Relaxed structures: amorphous Hf54Zr32La14 oxide

A learned potential made each cell by melting and quenching, and DFT then relaxed it at 0 K.

A cell of the glass, with its volume free (Hf18La6O65Zr10), relaxed in r2SCAN+rVV10:
99
Lattice="11.0054 0 0 0 11.0054 0 0 0 11.0054" pbc="T T T"
O 7.924 8.096 0.086
O 1.914 0.371 0.205
O 4.534 0.814 0.18
O 6.009 3.085 0.345
Zr 3.015 5.101 0.36
O 2.876 3.152 0.459
O 8.988 5.734 0.518
Hf 0.002 0.783 0.73
O 2.084 8.829 0.779
Hf 7.325 1.569 0.9
O 8.995 0.378 0.973
Hf 3.629 10.259 1.063
O 1.413 5.904 1.157
O 5.367 9.225 1.194
O 6.28 6.509 1.512
Zr 9.503 4.037 1.559
O 0.028 2.716 1.714
La 4.34 2.354 2.01
Hf 8.153 6.937 2.087
Zr 1.834 7.465 2.248
O 4.065 4.807 2.259
O 7.956 3.209 2.424
O 0.364 0.26 2.737
O 8.231 8.798 2.699
O 6.525 1.264 2.793
O 3.952 0.025 2.92
O 3.771 7.735 2.94
O 9.477 5.565 2.971
Hf 5.048 6.252 3.206
O 0.125 7.842 3.161
La 6.327 9.949 3.478
Hf 0.623 2.064 3.559
O 2.593 2.494 3.621
O 6.998 6.54 3.923
La 9.917 9.705 3.934
O 1.915 6.209 4.051
Hf 7.798 2.296 4.295
O 9.775 2.621 4.255
O 0.708 4.081 4.317
O 8.459 0.425 4.52
Zr 10.869 6.106 4.452
Hf 2.812 4.236 4.767
O 4.275 5.632 4.925
O 4.853 9.186 5.095
O 9.373 7.427 5.212
La 3.726 0.474 5.393
O 1.885 9.916 5.506
O 4.188 2.894 5.647
O 7.063 3.951 5.581
La 2.963 7.755 5.638
O 0.863 1.479 5.663
Hf 7.785 5.941 5.747
O 9.626 4.944 5.771
O 7.466 9.49 5.751
O 6.532 1.311 5.875
Hf 10.757 3.306 6.097
O 0.687 6.831 6.323
O 9.952 9.985 6.404
O 1.842 4.24 6.511
Hf 8.194 0.219 6.743
O 5.888 6.857 6.706
O 9.295 2.076 6.803
Zr 5.949 8.97 6.902
Hf 0.747 10.741 6.861
Hf 5.744 2.886 6.957
Zr 10.088 7.917 7.183
O 4.365 10.198 7.346
O 8.386 6.719 7.484
O 3.061 6.657 7.732
Hf 1.278 5.55 7.978
O 0.819 9.006 8.046
O 0.059 3.654 8.092
O 6.854 10.478 8.072
O 4.522 1.709 8.244
O 5.337 4.394 8.318
Hf 4.917 6.355 8.437
O 1.708 0.335 8.474
O 7.221 2.505 8.458
O 9.202 0.452 8.692
O 10.737 6.538 8.806
Hf 9.457 2.593 8.902
O 9.089 8.6 8.867
O 5.637 8.282 8.96
O 8.731 4.55 9.073
Zr 5.12 0.032 9.198
La 2.264 2.372 9.42
O 2.292 4.777 9.498
Zr 8.779 6.59 9.587
O 6.716 6.077 9.747
Zr 6.87 4.001 9.791
Hf 1.596 9.748 9.809
O 3.635 9.76 9.942
O 10.971 2.012 10.132
Zr 8.685 10.111 10.124
O 6.899 0.128 10.528
O 4.281 6.489 10.513
O 10.731 10.03 10.644
O 8.562 2.9 10.909
Hf 5.881 7.781 10.933

A cell of the glass, with its volume free (Hf18La4O64Zr11), relaxed in r2SCAN+rVV10:
97
Lattice="10.8142 0 0 0 10.8142 0 0 0 10.8142" pbc="T T T"
O 9.934 9.7 0
Zr 4.379 1.865 0.244
Zr 6.708 4.466 0.523
O 10.707 4.783 0.556
O 2.217 9.711 0.679
Hf 5.739 7.656 0.776
O 3.769 6.824 0.86
O 7.288 9.101 0.859
Hf 1.193 3.162 1.178
O 9.564 7.226 1.177
O 5.35 0.487 1.31
O 10.667 1.345 1.339
O 2.63 1.667 1.373
O 5.164 3.487 1.507
O 6.499 6.079 1.806
Hf 9.235 9.103 1.822
Zr 1.482 0.07 2.102
O 7.79 3.663 2.072
O 8.433 0.159 2.197
Zr 10.29 5.685 2.434
O 5.422 8.548 2.481
Hf 3.047 5.933 2.57
Zr 8.813 2.057 2.702
O 10.437 3.502 2.702
O 1.953 4.267 2.74
Hf 6.463 10.42 2.693
O 1.153 6.81 2.764
O 10.762 9.49 3.127
O 6.797 1.663 3.347
Hf 5.901 3.464 3.427
O 8.001 8.739 3.428
O 2.612 9.972 3.469
O 1.365 1.439 3.707
O 4.468 5.077 3.725
O 8.798 5.904 3.716
O 3.388 7.317 3.947
La 6.263 7.033 4.09
Zr 1.678 8.332 4.139
O 5.513 10.256 4.493
Hf 0.687 3.07 4.572
O 9.24 2.549 4.672
O 6.77 4.707 4.756
O 4.78 2.826 4.928
La 3.487 0.859 4.957
Hf 9.216 9.099 5.048
O 10.781 4.937 5.088
O 8.16 0.084 5.194
Zr 8.659 4.534 5.32
O 10.76 7.772 5.272
O 2.371 3.33 5.632
Zr 3.958 4.539 5.788
O 7.627 8.365 6.05
O 2.356 8.855 6.023
O 10.339 10.377 6.232
O 2.325 6.103 6.308
Zr 6.477 10.26 6.254
O 0.174 2.213 6.358
O 5.095 6.351 6.384
Hf 9.171 1.396 6.521
Hf 0.292 6.205 6.686
O 5.061 0.773 6.83
O 8.962 5.848 6.754
O 7.761 2.992 6.908
O 2.489 0.454 7.057
Zr 3.614 7.584 7.088
O 5.213 9.001 7.4
Hf 1.026 9.754 7.395
O 7.672 0.352 7.793
O 3.861 4.057 7.792
La 1.772 2.58 8.045
La 7.195 6.834 7.951
O 0.099 7.942 7.962
O 0.429 4.736 8.089
Hf 4.073 10.727 8.347
O 9.417 2.152 8.573
O 2.731 9.116 8.568
O 0.477 0.153 8.83
Hf 7.237 2.221 8.778
O 3.467 6.692 8.898
O 8.079 8.589 9.075
O 5.672 0.798 9.406
O 9.08 6.111 9.442
O 3.199 1.288 9.513
Hf 9.973 4.278 9.562
Hf 4.108 4.902 9.551
O 5.565 3.327 9.828
Hf 10.04 7.792 9.879
Zr 6.985 10.074 9.898
O 8.056 3.717 9.999
O 5.907 5.978 10.037
O 0.461 2.673 10.101
O 5.07 8.992 10.142
Hf 10.098 0.92 10.161
O 8.047 0.957 10.366
O 1.059 7.331 10.406
Hf 2.775 8.184 10.401
O 2.83 3.956 10.71

A cell of the glass, with its volume free (Hf18La6O65Zr10), relaxed in r2SCAN+rVV10:
99
Lattice="10.986 0 0 0 10.986 0 0 0 10.986" pbc="T T T"
O 2.104 2.045 0.453
O 6.387 1.786 0.636
O 3.111 7.25 0.602
Hf 4.07 2.115 0.699
O 6.411 5.77 0.765
Hf 8.694 9.2 0.848
Hf 1.334 6.288 0.855
O 0.11 4.563 0.957
O 10.245 10.485 1.013
La 8.918 1.781 1.065
Zr 3.019 9.211 1.234
O 9.124 7.216 1.253
O 6.628 9.15 1.276
O 8.093 4.003 1.519
O 4.59 0.234 1.611
O 1.785 10.754 1.767
O 10.944 2.046 2.112
Zr 7.93 5.821 2.237
O 1.178 7.926 2.164
O 4.589 2.893 2.448
O 1.893 5.352 2.747
O 3.972 8.378 2.897
O 8.752 9.308 2.916
Hf 5.811 1.28 3.025
Zr 0.465 3.793 3.032
O 7.678 1.894 3.146
Hf 10.264 7.907 3.177
Hf 5.95 8.635 3.186
O 9.728 5.928 3.331
Zr 0.84 0.593 3.469
O 7.015 6.992 3.713
O 1.813 2.434 3.755
Hf 2.543 7.023 3.753
O 6.298 10.434 3.81
O 0.075 9.61 4.08
O 10.005 0.971 4.34
O 9.98 3.636 4.351
La 3.708 3.511 4.624
O 0.688 7.196 4.617
O 3.869 5.912 4.696
O 5.065 1.602 4.794
Hf 8.434 2.522 4.918
O 7.045 4.009 5.122
O 9.222 7.984 5.074
Zr 9.17 10.281 5.091
O 1.816 10.95 5.245
O 5.604 8.457 5.394
O 1.286 4.589 5.511
O 2.796 8.197 5.472
O 7.867 0.765 5.724
La 10.187 5.641 5.704
Zr 7.376 7.522 5.92
Hf 0.902 8.867 5.888
La 5.779 10.789 6.192
Zr 4.07 6.992 6.522
O 5.913 6.158 6.64
O 10.513 10.306 6.601
O 2.808 2.464 6.706
O 7.815 9.315 6.82
O 8.766 3.519 6.948
Hf 1.556 0.679 7.094
Hf 6.918 4.455 7.119
O 8.374 6.181 7.202
O 0.296 2.224 7.29
O 0.075 7.555 7.326
Hf 1.643 4.043 7.367
O 3.862 0.279 7.457
O 5.621 2.972 7.529
O 3.141 5.495 7.563
O 1.777 9.528 7.701
O 8.432 1.064 8.33
O 4.063 8.059 8.297
Zr 4.072 2.189 8.439
Hf 9.651 2.53 8.488
Hf 8.318 10.157 8.691
O 0.053 4.399 8.763
O 6.258 10.208 8.917
O 2.523 3.29 9.048
Zr 0.316 8.641 9.026
Zr 3.473 9.929 8.989
O 1.998 0.654 9.11
O 6.688 5.141 9.172
O 10.488 10.425 9.341
La 9.155 6.021 9.509
O 8.968 8.401 9.714
La 4.334 6.118 9.948
O 4.419 0.853 9.997
O 8.523 3.493 9.955
O 10.706 1.967 10.253
O 0.301 7.006 10.251
O 4.797 3.505 10.364
O 1.819 9.438 10.407
Hf 1.101 3.529 10.479
O 4.408 9.337 10.745
O 7.992 10.772 10.733
O 2.468 4.985 10.848
Hf 0.814 0.299 10.861
Hf 6.745 3.947 10.859
Hf 5.957 10.72 10.903
